Relaxed structures: YSb on CdTe(110)

The contact is strained to fit the semiconductor's face, in one or more orientations, and the learned potential PET-MAD chose the terminations. DFT then relaxed each cell, with the semiconductor's middle held.

A periodic cell with two interfaces (Cd20Sb10Te24Y14), relaxed in r2SCAN:
68
Lattice="4.6391 6.5606 0 -4.6391 6.5606 0 2.3369 3.2855 38.2588" pbc="T T T"
Cd 0 0 0
Cd 0 6.561 0
Te -2.32 8.201 0
Te 2.32 8.201 0
Cd 2.32 3.28 2.32
Te 0 4.92 2.32
Cd 2.32 9.841 2.32
Te 0 11.481 2.32
Cd 0 6.561 4.639
Cd 4.639 6.561 4.639
Te -2.32 8.201 4.639
Te 2.319 8.201 4.639
Cd 2.325 3.321 6.916
Cd 2.325 9.882 6.916
Te 0.005 4.95 6.984
Te 0.006 11.511 6.984
Te -2.309 8.193 9.204
Te 2.33 8.193 9.204
Cd 0.01 6.549 9.357
Cd 0.01 13.109 9.357
Cd -2.303 9.819 11.448
Cd 2.336 9.819 11.448
Te 0.015 5.048 11.758
Te 0.014 11.609 11.758
Te -2.305 8.46 13.979
Te 2.334 8.46 13.979
Y 2.333 5.257 14.102
Y 2.333 11.817 14.102
Sb 0.014 5.257 16.063
Y 0.015 8.552 16.132
Y 4.654 8.552 16.132
Sb 0.014 11.818 16.063
Y 2.334 5.249 18.211
Sb -2.304 8.528 18.17
Sb 2.334 8.528 18.17
Y 2.334 11.809 18.211
Sb 0.015 5.234 20.285
Y 0.015 8.513 20.282
Y 4.655 8.513 20.282
Sb 0.015 11.794 20.285
Y 2.335 5.246 22.358
Sb -2.304 8.526 22.395
Sb 2.335 8.526 22.395
Y 2.335 11.807 22.358
Y 0.016 8.545 24.432
Y 4.655 8.545 24.432
Sb 0.015 5.252 24.508
Sb 0.015 11.813 24.508
Y 2.335 5.249 26.469
Y 2.335 11.808 26.47
Te -2.304 8.45 26.582
Te 2.335 8.451 26.581
Te 0.02 5.031 28.816
Te 0.018 11.591 28.816
Cd -2.298 9.801 29.116
Cd 2.341 9.802 29.117
Cd 0.016 6.504 31.239
Cd 0.016 13.065 31.239
Te 2.337 8.159 31.351
Te 2.337 14.719 31.351
Cd -2.302 9.846 33.62
Cd 2.337 9.846 33.62
Te 0.017 11.486 33.62
Te 4.656 11.486 33.62
Cd 0.017 6.566 35.939
Cd 4.656 6.566 35.939
Te 2.337 8.206 35.939
Te 2.337 14.767 35.939
